Relaxed structures: amorphous Ge33As9Te58

A learned potential made each cell by melting and quenching, and DFT then relaxed it at 0 K.

A cell of the glass, with its volume free (As8Ge32Te56), relaxed in r2SCAN+rVV10:
96
Lattice="14.4564 0 0 0 14.4564 0 0 0 14.4564" pbc="T T T"
Te 2.09 2.302 0.538
Te 1.407 12.243 0.574
As 9.924 12.41 0.8
As 12.799 9.957 1.096
As 4.975 9.01 1.185
Ge 4.692 2.168 1.362
Ge 11.772 1.186 1.612
Te 7.02 5.212 1.623
Ge 4.721 6.526 1.613
Te 11.662 3.89 1.732
Te 12.163 7.617 2.151
Ge 7.11 11.563 2.328
Te 8.027 1.907 2.363
Te 1.613 8.873 2.386
Te 8.537 9.197 2.419
Te 4.652 14.126 2.532
Ge 14.439 12.92 2.687
As 12.192 11.782 2.756
Te 14.058 1.063 2.916
As 9.928 0.222 2.967
Te 0.995 4.805 3.179
Ge 14.434 7.188 3.491
Ge 3.446 5.646 3.646
Te 4.962 10.478 3.802
As 10.182 4.001 3.936
Ge 2.639 0.376 4.284
Te 4.636 3.398 4.317
Te 6.609 8.197 4.302
Ge 6.52 0.684 4.363
Te 1.672 12.286 4.542
Te 7.975 12.755 4.662
Ge 10.426 1.699 4.841
Ge 11.72 8.323 5.314
Te 12.086 11.12 5.278
Te 7.73 5.349 5.352
Te 11.796 5.016 5.819
Te 3.768 7.159 5.805
Te 12.639 0.86 5.938
Te 14.335 7.894 6.045
Te 5.846 11.66 6.3
Te 4.127 0.27 6.581
Ge 3.587 2.843 6.668
Te 8.695 1.46 6.806
Ge 0.361 10.978 6.884
Ge 9.702 6.036 7.025
Te 1.074 3.352 7.088
Ge 5.74 5.888 7.067
Ge 8.991 10.649 7.318
Te 3.121 10.301 7.426
Ge 10.887 0.511 7.898
Te 10.62 8.417 7.918
Te 0.389 13.54 8.174
Ge 1.23 5.837 8.352
Te 11.065 12.293 8.406
Te 5.07 3.862 8.558
Te 6.294 7.895 8.641
Ge 2.963 12.956 8.817
Te 9.104 4.587 9.107
Te 14.005 9.431 9.101
Te 13.149 5.398 9.371
Ge 5.98 12.69 9.617
Ge 2.195 9.222 9.784
Te 7.292 0.564 9.894
Ge 0.882 2.468 9.919
Te 7.948 10.716 9.948
Te 3.341 1.106 10.071
Te 11.426 1.232 10.34
Ge 7.781 6.485 10.271
Ge 14.196 12.498 10.602
Te 2.273 4.741 10.821
Ge 9.93 12.305 10.816
Te 2.222 11.585 11.266
Te 9.295 8.206 11.568
Ge 9.161 0.147 11.696
Ge 11.088 3.952 11.68
Ge 14.387 5.531 11.677
Te 6.265 5.035 11.803
Te 4.883 8.615 11.922
Te 14.356 0.42 12.096
Te 11.835 10.896 12.088
Te 5.254 12.313 12.233
Ge 3.928 0.168 12.458
Te 14.39 8.012 12.647
Te 13.336 3.816 13.294
Te 5.77 1.727 13.376
Te 9.366 2.55 13.396
Te 10.214 6.263 13.355
Ge 8.021 4.831 13.681
Ge 1.826 0.036 13.796
As 3.48 9.712 13.827
Te 7.786 13.328 13.896
Te 7.009 8.783 14.006
Te 11.911 13.852 14.065
Te 3.194 5.642 14.166
As 10.57 10.195 14.336
Ge 1.893 7.893 14.372

A cell of the glass, with its volume free (As10Ge33Te58), relaxed in r2SCAN+rVV10:
101
Lattice="14.8874 0 0 0 14.8874 0 0 0 14.8874" pbc="T T T"
Ge 0.744 8.665 0.126
Te 4.238 13.722 0.101
Te 11.881 11.896 0.195
Te 8.648 6.379 0.472
Ge 9.021 11.206 0.587
As 10.792 14.239 0.631
Te 3.659 3.003 0.722
Te 7.899 1.839 1.345
Te 4.388 7.055 1.264
Te 6.343 10.177 1.313
Ge 3.979 0.72 1.999
Ge 8.606 4.292 2.116
As 12.573 5.86 2.05
Ge 7.831 8.15 2.239
Te 14.753 4.393 2.327
Te 12.656 0.374 2.413
Ge 4.743 4.67 2.411
Te 1.101 12.046 2.357
As 1.08 9.384 2.466
Te 10.193 9.121 2.743
Te 8.894 13.216 3.203
Te 13.527 9.55 3.302
Te 10.945 4.169 3.378
Te 1.872 0.461 3.545
Te 6.076 1.114 3.494
As 6.812 4.444 3.765
Ge 2.207 7.163 3.759
Te 4.695 12.3 3.812
As 12.761 7.199 4.145
Ge 10.809 14.782 4.123
Te 6.949 6.951 4.388
Ge 9.609 11.036 4.493
Te 13.782 2.869 4.558
Te 3.224 4.555 4.671
Ge 0.083 6.827 5.175
Te 9.473 1.868 5.309
As 7.376 10.275 5.27
Ge 2.96 13.627 5.282
Te 3.639 8.751 5.559
Te 1.335 11.544 5.678
As 6.498 12.532 5.703
Te 11.718 11.323 6.191
Ge 11.631 13.933 6.277
Te 0.23 4.489 6.404
Ge 4.323 6.266 6.354
Te 10.171 8.057 6.762
Te 13.954 14.735 7.045
Te 14.382 8.542 7.138
Ge 14.263 12.08 7.36
Te 8.141 4.349 7.507
Ge 8.256 9.676 7.486
Te 9.82 0.468 7.726
Te 4.944 1.127 7.687
Ge 2 8.615 7.704
Te 5.038 11.815 7.821
Ge 3.242 13.837 7.797
As 12.189 5.669 8.114
Ge 6.121 5.89 8.075
Te 2.339 2.249 8.235
Ge 7.349 13.785 8.32
Te 2.589 6.154 8.359
Ge 9.773 6.132 8.481
Te 6.496 8.351 8.961
Te 8.904 11.657 9.116
Te 12.835 3.399 9.252
Te 2.595 10.113 9.748
Ge 0.494 4.145 9.948
Te 0.552 11.965 9.861
Ge 12.58 7.094 10.126
Te 11.934 9.599 10.125
Ge 1.097 0.658 10.176
Ge 5.171 1.017 10.354
Ge 5.345 5.322 10.432
As 8.984 7.116 10.662
Te 7.481 14.816 10.866
Te 0.117 6.733 11.007
Te 3.268 14.393 11.226
Ge 10.916 3.434 11.34
Te 11.603 13.896 11.318
Te 4.376 3.18 11.575
Te 7.681 5.033 11.557
Ge 14.089 10.123 11.72
Te 3.989 7.134 11.795
Te 11.073 6.086 12.112
Te 5.543 11.001 12.083
Ge 8.08 12.014 12.059
Te 0.646 2.751 12.278
Ge 13.138 12.289 12.76
Te 9.09 9.544 13.216
Te 12.798 2.786 13.316
Ge 11.304 0.547 13.419
Ge 13.854 6.085 13.417
Te 0.153 13.989 13.494
Te 2.395 10.157 13.609
Te 9.485 2.406 13.655
Ge 6.514 9.225 13.717
As 5.702 6.795 13.8
Te 13.133 8.605 14.249
Te 8.026 13.488 14.35
Te 1.303 6.117 14.754
Ge 1.9 12.478 14.797

A cell of the glass, with its volume free (As8Ge32Te56), relaxed in r2SCAN+rVV10:
96
Lattice="14.6157 0 0 0 14.6157 0 0 0 14.6157" pbc="T T T"
Te 11.836 14.144 0.018
Ge 4.558 14.381 0.02
Te 0.256 5.586 0.217
Te 5.815 8.215 0.18
Ge 1.843 11.768 0.324
Te 1.713 9.078 0.793
Ge 12.937 11.669 0.776
Te 8.661 11.342 0.884
Te 11.802 3.103 0.958
As 9.42 6.113 1.009
Te 7.411 4.419 1.223
Te 4.651 12.15 1.376
Ge 3.056 3.085 1.467
Te 5.148 1.592 1.863
Te 3.34 5.615 1.969
Te 8.502 0.495 2.216
Te 12.879 5.421 2.226
Te 0.28 12.39 2.421
Ge 10.955 14.107 2.513
Te 1.001 1.944 2.57
Ge 6.49 7.867 2.758
Ge 9.163 3.185 2.934
Te 9.06 7.728 3.062
Te 10.568 11.605 3.175
Te 13.263 8.401 3.33
As 5.476 5.678 3.544
Te 12.319 1.209 4.013
Te 5.869 9.97 4.14
Te 1.183 8.988 4.586
Ge 7.835 0.55 4.844
Ge 1.572 2.28 5.113
Te 11.15 5.024 5.108
Te 7.548 3.069 5.188
Te 4.103 2.922 5.405
Ge 12.955 6.852 5.435
Te 0.717 5.68 5.496
Te 4.13 6.976 5.461
Te 5.873 13.5 5.482
As 14.055 3.419 5.649
Te 12.271 12.05 5.79
Te 1.325 14.389 6.118
Ge 13.238 14.48 6.066
Ge 14.135 10.202 6.247
Ge 6.726 9.124 6.523
Te 9.607 14.413 6.564
As 7.112 6.642 6.788
Te 9.038 10.313 6.829
Ge 2.897 9.578 6.879
Ge 3.374 4.995 7.164
Ge 7.81 12.594 7.208
Ge 4.408 0.542 7.331
Te 12.72 8.412 7.498
Ge 10.157 4.421 7.66
Te 5.108 10.573 8.002
Te 1.089 11.37 7.956
Ge 13.835 3.056 8.072
Te 9.366 6.998 8.102
As 12.416 1.004 8.155
Te 6.41 1.565 8.779
Te 5.709 5.487 8.751
Te 2.417 7.715 8.808
Ge 1.35 0.204 8.869
Te 12.407 4.989 9.101
Te 1.591 2.762 9.215
As 7.072 13.058 9.574
Te 3.434 13.549 9.624
Te 13.634 14.027 9.766
Te 9.427 14.019 10.11
Ge 4.795 7.745 10.263
Ge 1.557 9.859 10.28
Te 11.499 10.242 10.339
Ge 8.204 4.311 10.544
Te 7.565 10.683 10.761
Ge 4.771 1.516 10.93
Te 8.633 6.902 11.405
Te 0.061 7.892 11.563
Ge 9.782 11.785 11.644
Te 13.385 3.436 11.913
Te 3.763 10.463 12.043
Te 6.015 3.818 12.076
Te 9.688 2.519 12.203
Te 3.604 6.255 12.306
Ge 12.99 9.703 12.365
Te 6.251 14.363 12.611
Te 14.286 11.865 12.913
Ge 2.373 8.415 13.015
Ge 11.223 4.506 13.233
Te 2.581 2.772 13.467
Te 2.119 -0.001 13.671
As 9.537 9.581 13.665
Ge 9.332 13.372 13.675
Ge 7.464 2.228 13.785
Ge 8.25 7.483 13.934
Ge 5.971 10.878 13.883
As 14.37 3.037 14.295
Te 11.763 8.486 14.361

A cell of the glass, with its volume free (As10Ge33Te59), relaxed in r2SCAN+rVV10:
102
Lattice="14.9647 0 0 0 14.9647 0 0 0 14.9647" pbc="T T T"
Te 1.741 11.9 0.258
As 1.16 4.727 0.505
Ge 13.86 0.951 0.615
Te 8.996 3.363 0.79
Te 12.378 13.78 0.8
Ge 13.657 5.063 0.881
Te 2.087 7.129 0.897
As 9.062 7.801 0.883
Ge 2.938 14.128 0.871
Te 8.228 14.06 0.858
Ge 6.011 0.778 1.048
Te 9.03 10.44 0.989
As 9.98 0.975 1.618
Te 1.172 0.805 1.94
Te 5.208 9.474 2.04
Te 12.843 2.849 2.1
Ge 14.554 9.022 2.136
Te 5.896 5.305 2.413
Ge 7.102 7.708 2.355
Te 13.19 6.768 2.796
Ge 3.529 6.342 2.944
Ge 14.113 13.101 2.904
Te 4.539 13.745 2.915
Ge 10.437 7.695 3.161
Ge 7.564 13.95 3.696
Te 10.021 5.061 3.769
Te 12.844 10.752 3.751
As 3.735 8.521 4.058
Ge 4.513 1.294 4.169
Te 9.163 1.276 4.208
Te 2.021 4.737 4.348
Te 9.497 12.214 4.525
Te 1.759 12.217 4.584
Te 8.011 8.341 4.764
Te 13.239 14.748 4.897
Ge 7.482 5.683 5.113
Te 0.809 8.155 5.103
Ge 10.714 14.334 5.299
Te 2.017 1.09 5.529
Ge 14.849 10.551 5.475
Te 13.861 4.554 5.959
Te 6.04 0.164 6.125
Te 5.026 7.398 6.083
Te 4.52 11.01 6.244
Te 11.616 8.031 6.295
Ge 10.987 5.402 6.366
Ge 3.326 5.423 6.543
As 1.879 13.725 6.744
Ge 14.016 7.125 6.831
Te 5.073 3.528 6.85
Ge 11.794 11.718 7.17
Ge 4.33 13.401 7.155
Te 6.994 10.641 7.492
Ge 10.581 0.124 7.681
Te 10.965 2.711 7.685
As 8.31 3.172 7.744
Te 8.522 5.765 7.698
Te 2.753 2.069 8.041
Te 14.14 10.648 7.954
Ge 14.528 4.026 8.44
Te 10.1 10.264 8.72
Te 1.799 5.454 8.817
Te 12.538 13.802 8.862
Te 8.333 14.383 8.862
Te 14.933 1.545 8.965
Ge 14.768 7.469 9.274
Te 2.543 10.11 9.459
Te 5.405 7.035 9.736
Te 4.806 13.513 9.74
Te 13.008 5.486 9.905
Ge 6.301 11.34 9.941
Ge 8.75 12.021 10.132
Ge 7.94 3.104 10.2
Te 5.346 3.325 10.531
Ge 4.8 9.404 10.644
Te 1.133 13.704 10.922
Te 11.917 8.696 11.109
As 8.528 0.915 11.268
Te 9.197 5.102 11.322
Ge 11.96 14.111 11.476
As 1.481 11.179 11.602
Ge 7.12 6.658 11.708
Te 11.04 1.583 11.812
Te 8.079 9.066 12.12
Te 9.984 12.615 12.449
Te 0.762 7.498 12.561
As 14.165 13.792 12.725
Te 1.267 4.827 12.817
Te 14.379 1.423 13.055
Ge 5.504 3.598 13.146
Ge 13.188 7.712 13.129
Te 4.101 8.781 13.101
Ge 3.351 11.278 13.238
Ge 10.61 9.889 13.304
Te 5.772 12.336 13.472
Te 7.502 1.991 13.85
Te 12.043 5.482 13.887
Te 6.126 5.961 14.021
As 4.439 0.116 14.115
Ge 6.719 9.879 14.392
Te 3.513 2.621 14.51
Te 13.171 9.783 14.748

A cell of the glass, with its volume free (As8Ge33Te57), relaxed in r2SCAN+rVV10:
98
Lattice="14.5932 0 0 0 14.5932 0 0 0 14.5932" pbc="T T T"
Te 9.203 0.628 0.334
Te 0.988 3.547 0.303
Te 8.319 10.527 0.329
Te 12.433 6.015 0.471
Ge 2.379 8.959 0.559
Ge 4.823 3.43 0.726
Ge 10.932 2.549 0.77
Te 8.732 7.248 0.772
Ge 9.255 4.434 1.036
Te 4.609 10.022 1.32
Te 12.146 10.163 1.601
Te 4.243 6.019 1.748
Te 5.092 14.519 1.784
Ge 1.65 5.521 2.025
Ge 12.754 13.714 1.962
Te 7.206 3.29 2.309
Te 0.705 7.998 2.38
Ge 11.088 7.651 2.499
Te 0.536 12.796 2.54
Ge 0.684 2.219 2.571
Te 12.534 1.697 2.793
As 10.776 12.358 2.833
Ge 3.955 12.154 2.877
Te 9.395 0.325 3.606
Ge 6.822 14.277 3.722
Te 10.753 4.951 3.826
Ge 1.8 0.214 3.858
Te 6.58 5.693 3.966
Te 6.393 11.734 4.124
Te 0.847 4.311 4.195
Te 8.941 8.854 4.375
Te 4.117 2.36 4.88
Ge 8.866 6.298 5.116
Te 11.813 12.055 5.22
Te 5.082 8.265 5.269
Ge 3.359 6.114 5.379
Te 14.241 0.33 5.509
Te 12.869 7.912 5.5
Ge 6.14 0.962 5.726
Ge 10.964 9.652 5.854
Te 2.549 11.446 6.026
Te 11.862 3.707 6.164
Te 9.672 0.262 6.419
Ge 5.289 11.535 6.643
Te 8.032 2.508 6.675
Te 4.809 4.253 7.006
Ge 3.307 9.132 7.024
Ge 11.835 6.14 7.211
Te 1.698 7.127 7.285
As 0.502 3.846 7.65
Te 9.264 6.261 7.665
Te 5.776 13.893 7.729
As 0.165 1.385 7.849
Te 8.191 11.398 7.966
Te 2.715 0.73 8.134
Ge 0.455 12.48 8.123
Te 10.534 9.884 8.386
Ge 2.77 3.33 8.508
Ge 7.057 8.994 8.629
Te 12.253 13.265 8.858
Te 14.528 9.987 9.134
Te 11.836 2.805 9.245
Te 4.54 9.839 9.303
Te 5.997 5.899 9.373
Te 12.993 6.538 9.557
As 14.016 4.158 9.891
Ge 3.711 7.226 10.159
Ge 12.579 0.606 10.572
Te 1.128 13.061 10.78
Ge 5.505 3.628 10.853
Te 2.848 4.194 10.949
Ge 13.297 11.665 10.87
As 7.319 14.515 10.927
Te 8.808 2.072 11.131
As 0.393 0.955 11.154
Te 7.867 8.745 11.219
Ge 1.811 9.149 11.295
Te 9.293 12.776 11.422
Te 9.714 5.53 11.544
Te 0.463 6.957 12.222
Te 5.188 12.056 12.322
Te 11.61 9.196 12.351
Ge 7.55 10.995 12.426
Te 4.186 1.129 12.541
Ge 10.941 0.574 12.561
Te 4.702 8.092 12.573
Te 12.162 2.932 13.145
Ge 8.521 3.827 13.199
As 6.29 14.29 13.194
Te 6.082 4.822 13.253
Ge 10.608 6.997 13.476
Te 1.041 10.604 13.59
Ge 0.278 0.922 13.712
As 2.77 6.86 13.897
Te 12.959 13.545 13.927
Ge 10.803 11.196 14.057
Ge 13.713 8.5 14.164
Te 2.565 14.054 14.169

A cell of the glass, with its volume free (As10Ge33Te59), relaxed in r2SCAN+rVV10:
102
Lattice="14.8371 0 0 0 14.8371 0 0 0 14.8371" pbc="T T T"
Te 13.303 6.484 0.015
Te 4.995 10.426 0.081
Ge 10.524 1.632 0.17
Te 5.509 6.493 0.171
Te 8.375 8.774 0.299
Ge 6.63 12.465 0.465
Te 6.277 3.872 0.663
Te 10.487 4.309 1.01
Te 2.269 4.445 1.303
Te 8.106 0.918 1.404
Te 0.708 0.979 1.629
Ge 14.106 8.925 1.642
Ge 14.61 3.524 1.949
Ge 2.367 7.004 1.897
Te 10.189 12.398 2.093
Ge 9.514 9.923 2.323
Ge 8.15 4.446 2.403
Te 14.293 11.639 2.528
As 4.758 7.034 2.627
Ge 5.052 9.511 2.551
Te 4.351 1.401 2.688
Ge 7.645 13.028 2.796
Te 11.505 8.302 3.091
As 2.919 10.588 3.2
As 8.417 2.271 3.606
Te 12.079 0.257 3.678
Te 0.561 7.498 3.682
Te 7.292 10.297 3.849
Ge 2.041 1.096 3.867
Te 7.965 6.459 3.86
As 4.086 12.635 4.115
Te 11.732 4.592 4.365
Ge 6.133 1.923 4.52
Ge 13.809 11.318 4.978
Te 1.311 3.263 5.201
As 9.197 14.719 5.236
Ge 12.143 9.515 5.324
Ge 12.018 2.242 5.359
Te 2.029 13.784 5.357
Ge 2.897 9.737 5.509
As 3.437 7.314 5.726
Ge 12.738 13.508 5.703
Te 5.809 3.925 6.091
Te 6.609 14.591 6.058
Te 4.862 11.349 6.288
Te 5.971 7.602 6.435
Te 9.897 10.236 6.436
Ge 14.126 2.37 6.583
Ge 11.964 5.66 6.751
Te 13.49 7.774 6.766
Te 0.784 10.654 6.812
Te 10.327 12.973 7.03
Te 10.125 1.558 7.089
Te 14.239 14.757 7.511
Te 9.474 5.874 7.572
Te 2.115 6.572 7.917
Ge 6.274 1.98 8.01
Te 3.573 1.36 8.325
Te 13.415 4.147 8.378
As 4.227 5.421 8.943
Te 6.673 8.67 8.946
Te 7.225 11.488 9.354
Te 3.632 13.103 9.746
Te 7.31 4.203 9.78
Te 11.572 8.863 9.803
Te 7.427 14.796 9.922
Ge 3.311 3.315 10.001
Ge 10.08 6.748 9.977
Ge 1.246 14.445 9.986
Te 3.14 10.362 10.338
Te 14.538 12.135 10.279
Ge 9.509 2.545 10.416
Te 10.444 12.569 10.62
Te 12.811 1.105 10.879
Te 0.338 7.672 11.063
Te 1.03 3.52 11.247
Te 4.229 6.552 11.326
Te 11.044 4.732 11.605
Te 8.159 7.589 11.567
Ge 12.637 13.439 11.59
Ge 6.47 10.706 11.84
Ge 10.551 10.205 11.976
As 6.201 4.883 12.087
Ge 0.911 10.416 12.092
Te 4.694 2.723 12.2
Ge 12.747 7.807 12.247
Ge 4.383 12.411 12.265
Ge 7.587 14.557 12.455
Te 1.709 0.425 12.589
Te 8.695 2.078 12.963
Ge 13.971 1.058 13.247
Ge 2.616 4.784 13.182
Te 8.449 12.156 13.34
Ge 0.798 6.655 13.49
Te 12.851 10.218 13.456
As 9.349 5.392 13.603
As 10.222 7.705 13.599
Te 2.16 12.684 13.769
Te 5.397 14.502 13.958
Te 13.633 3.49 14.173
Te 12.951 13.663 14.182
Te 1.836 8.731 14.776
